Relaxed surfaces of TlCuO (Pnma)

Miller indices refer to the conventional cell with roughly a = 9.0 Å, b = 5.2 Å, c = 5.1 Å. A slab's termination, or an adsorbate's site, needn't be the most stable one. Unless it was free, the lattice is the bulk crystal's, which may come from another functional.

A (100) slab (8 Cu, 8 O and 8 Tl atoms), relaxed in r2SCAN:
24
Lattice="5.0587 0 0 0 5.1449 0 0 0 31.1109" pbc="T T F"
Tl 3.794 0.349 7.208
O 1.265 1.289 8.537
Cu 0.002 2.578 8.743
Cu 2.528 2.578 8.743
O 3.794 3.876 8.937
Tl 1.265 4.795 10.293
Tl 3.794 2.184 11.728
O 1.265 1.299 13.145
Cu 0 5.139 13.291
Cu 2.529 5.139 13.291
O 3.794 3.834 13.433
Tl 1.265 2.954 14.85
Tl 3.794 0.382 16.261
O 1.265 1.262 17.678
Cu 0 2.566 17.82
Cu 2.53 2.566 17.82
O 3.794 3.871 17.965
Tl 1.265 4.757 19.382
Tl 3.794 2.223 20.818
O 1.265 1.303 22.174
Cu 2.531 0.006 22.368
Cu 5.057 0.006 22.368
O 3.794 3.861 22.574
Tl 1.265 2.921 23.903
